Relaxed structures: Im-3m Nb(110) on P-3m1 CaMg2As2(0001)

13 cells of Nb(110) on 6 of CaMg2As2(0001), with [1-15] along [11-20]; the film is strained by +2.4% and −4.3% in the plane and +1.7% along its normal. The learned potential PET-MAD placed the film on the substrate, for up to three pairs of terminations. DFT then relaxed up to 6 Å on each side of the interface, with the rest of the substrate held and the rest of the film rigid, and the same atoms of each slab alone.

The interface (As36Ca18Mg36Nb65), relaxed in r2SCAN+rVV10:
155
Lattice="-8.6709 0 0 2.1677 -11.2638 0 0 0 44.8" pbc="T T F"
Mg -4.338 -10.008 7.097
Mg -0.003 -10.008 7.097
Mg -6.506 -6.253 7.097
Mg -2.17 -6.253 7.097
Mg -4.338 -2.499 7.097
Mg -0.003 -2.499 7.097
As -6.505 -8.758 7.716
As -2.17 -8.758 7.716
As -4.337 -5.003 7.716
As -0.002 -5.003 7.716
As -6.505 -1.248 7.716
As -2.17 -1.248 7.716
Ca -6.5 -11.26 9.55
Ca -2.164 -11.26 9.55
Ca -4.332 -7.505 9.55
Ca 0.004 -7.505 9.55
Ca -6.5 -3.75 9.55
Ca -2.164 -3.75 9.55
As -4.335 -10.013 11.298
As 0 -10.013 11.298
As -6.503 -6.258 11.298
As -2.167 -6.258 11.298
As -4.335 -2.504 11.298
As 0 -2.504 11.298
Mg -6.503 -8.761 12.116
Mg -2.168 -8.761 12.116
Mg -4.335 -5.006 12.116
Mg 0 -5.006 12.116
Mg -6.503 -1.252 12.116
Mg -2.168 -1.252 12.116
Mg -4.335 -10.012 14.018
Mg 0 -10.012 14.018
Mg -6.503 -6.258 14.018
Mg -2.168 -6.258 14.018
Mg -4.335 -2.503 14.018
Mg 0 -2.503 14.018
As -6.503 -8.761 14.837
As -2.168 -8.761 14.837
As -4.335 -5.006 14.837
As 0 -5.006 14.837
As -6.503 -1.252 14.837
As -2.168 -1.252 14.837
Ca -4.335 -7.509 16.617
Ca 0 -7.509 16.617
Ca -6.503 -3.755 16.617
Ca -2.168 -3.755 16.617
Ca -4.335 0 16.617
Ca 0 0 16.617
As -4.335 -10.012 18.397
As 0 -10.012 18.397
As -6.503 -6.258 18.397
As -2.168 -6.258 18.397
As -4.335 -2.503 18.397
As 0 -2.503 18.397
Mg -6.503 -8.761 19.216
Mg -2.168 -8.761 19.216
Mg -4.335 -5.006 19.216
Mg 0 -5.006 19.216
Mg -6.503 -1.252 19.216
Mg -2.168 -1.252 19.216
Mg -4.335 -10.012 21.118
Mg 0 -10.012 21.118
Mg -6.503 -6.258 21.118
Mg -2.168 -6.258 21.118
Mg -4.335 -2.503 21.118
Mg 0 -2.503 21.118
As -6.456 -8.771 21.897
As -0.035 -5.015 21.891
As -2.213 -1.261 21.932
As -2.192 -8.756 21.988
As -4.31 -4.989 21.967
As -6.462 -1.224 21.956
Ca 0.094 -7.587 23.515
Ca -6.598 -3.771 23.531
Ca -0.079 -0.047 23.521
Ca -2.153 -3.747 23.802
Ca -2.103 -11.165 23.94
Ca -4.214 -7.39 23.899
As -6.616 -6.268 25.052
As 0.079 -2.473 25.129
As 0.195 -9.993 25.271
As -2.438 -5.844 26.171
Mg 0.179 -4.913 26.308
Mg -6.516 -8.591 26.357
Mg -5.022 -4.852 26.381
Mg -1.691 -1.127 26.421
Mg -6.867 -1.016 26.434
Mg -1.398 -8.352 26.454
As -3.861 -9.58 26.58
As -4.327 -2.208 26.599
Nb 0.138 -10.443 28.709
Nb -4.496 -7.164 28.675
Nb -1.329 -6.22 28.713
Nb -3.557 -4.542 28.716
Nb -5.187 -0.234 28.682
Nb -5.43 -9.836 28.816
Nb -6.824 -5.479 28.825
Nb -6 -2.879 28.756
Nb -0.486 -3.579 28.894
Nb -2.87 -1.846 28.918
Nb -2.319 -8.907 28.991
Nb 0.926 -7.936 28.969
Nb -8.407 -1.101 28.96
Nb -1.435 -11.008 31.135
Nb -2.941 -6.698 31.116
Nb -5.221 -4.976 31.098
Nb -2.095 -4.065 31.125
Nb 1.708 -10.154 31.188
Nb -3.812 -9.308 31.188
Nb -0.603 -8.401 31.214
Nb -6.066 -7.556 31.161
Nb 0.242 -5.814 31.179
Nb -7.585 -3.238 31.177
Nb -4.453 -2.381 31.154
Nb -1.269 -1.477 31.23
Nb -6.749 -0.656 31.162
Nb 0.161 -10.588 33.55
Nb -5.341 -9.722 33.55
Nb -2.173 -8.855 33.55
Nb 0.995 -7.989 33.55
Nb -4.507 -7.123 33.55
Nb -1.339 -6.256 33.55
Nb -6.842 -5.39 33.55
Nb -3.674 -4.523 33.55
Nb -0.506 -3.657 33.55
Nb -6.008 -2.79 33.55
Nb -2.84 -1.924 33.55
Nb -8.343 -1.057 33.55
Nb -5.175 -0.191 33.55
Nb -1.425 -11.019 35.925
Nb 1.743 -10.153 35.925
Nb -3.759 -9.287 35.925
Nb -0.591 -8.42 35.925
Nb -6.094 -7.554 35.925
Nb -2.926 -6.687 35.925
Nb 0.243 -5.821 35.925
Nb -5.26 -4.954 35.925
Nb -2.092 -4.088 35.925
Nb -7.594 -3.221 35.925
Nb -4.426 -2.355 35.925
Nb -1.258 -1.488 35.925
Nb -6.761 -0.622 35.925
Nb 0.154 -10.587 38.181
Nb -5.349 -9.721 38.181
Nb -2.18 -8.854 38.181
Nb 0.988 -7.988 38.181
Nb -4.515 -7.121 38.181
Nb -1.347 -6.255 38.181
Nb -6.849 -5.388 38.181
Nb -3.681 -4.522 38.181
Nb -0.513 -3.656 38.181
Nb -6.016 -2.789 38.181
Nb -2.847 -1.923 38.181
Nb -8.35 -1.056 38.181
Nb -5.182 -0.19 38.181

The strained slab of Im-3m Nb(110) alone (Nb65), relaxed in r2SCAN+rVV10:
65
Lattice="-8.6709 0 0 2.1677 -11.2638 0 0 0 22.4" pbc="T T F"
Nb 0.118 -10.51 6.5
Nb -5.384 -9.643 6.5
Nb -2.216 -8.777 6.5
Nb 0.952 -7.91 6.5
Nb -4.551 -7.044 6.5
Nb -1.382 -6.178 6.5
Nb -6.885 -5.311 6.5
Nb -3.717 -4.445 6.5
Nb -0.549 -3.578 6.5
Nb -6.051 -2.712 6.5
Nb -2.883 -1.845 6.5
Nb -8.386 -0.979 6.5
Nb -5.218 -0.112 6.5
Nb -1.464 -10.942 8.8
Nb 1.704 -10.076 8.8
Nb -3.799 -9.209 8.8
Nb -0.631 -8.343 8.8
Nb -6.133 -7.476 8.8
Nb -2.965 -6.61 8.8
Nb 0.203 -5.744 8.8
Nb -5.3 -4.877 8.8
Nb -2.131 -4.011 8.8
Nb -7.634 -3.144 8.8
Nb -4.466 -2.278 8.8
Nb -1.298 -1.411 8.8
Nb -6.8 -0.545 8.8
Nb 0.121 -10.508 11.198
Nb -5.381 -9.641 11.198
Nb -2.213 -8.775 11.198
Nb 0.955 -7.908 11.198
Nb -4.548 -7.042 11.198
Nb -1.379 -6.175 11.198
Nb -6.882 -5.309 11.198
Nb -3.714 -4.442 11.198
Nb -0.546 -3.576 11.198
Nb -6.048 -2.71 11.198
Nb -2.88 -1.843 11.198
Nb -8.383 -0.977 11.198
Nb -5.215 -0.11 11.198
Nb -1.465 -10.939 13.572
Nb 1.703 -10.072 13.572
Nb -3.799 -9.206 13.572
Nb -0.631 -8.339 13.572
Nb -6.134 -7.473 13.572
Nb -2.966 -6.607 13.572
Nb 0.202 -5.74 13.572
Nb -5.3 -4.874 13.572
Nb -2.132 -4.007 13.572
Nb -7.635 -3.141 13.572
Nb -4.466 -2.274 13.572
Nb -1.298 -1.408 13.572
Nb -6.801 -0.541 13.572
Nb 0.114 -10.506 15.829
Nb -5.389 -9.64 15.829
Nb -2.22 -8.774 15.829
Nb 0.948 -7.907 15.829
Nb -4.555 -7.041 15.829
Nb -1.387 -6.174 15.829
Nb -6.889 -5.308 15.829
Nb -3.721 -4.441 15.829
Nb -0.553 -3.575 15.829
Nb -6.056 -2.708 15.829
Nb -2.888 -1.842 15.829
Nb -8.39 -0.976 15.829
Nb -5.222 -0.109 15.829
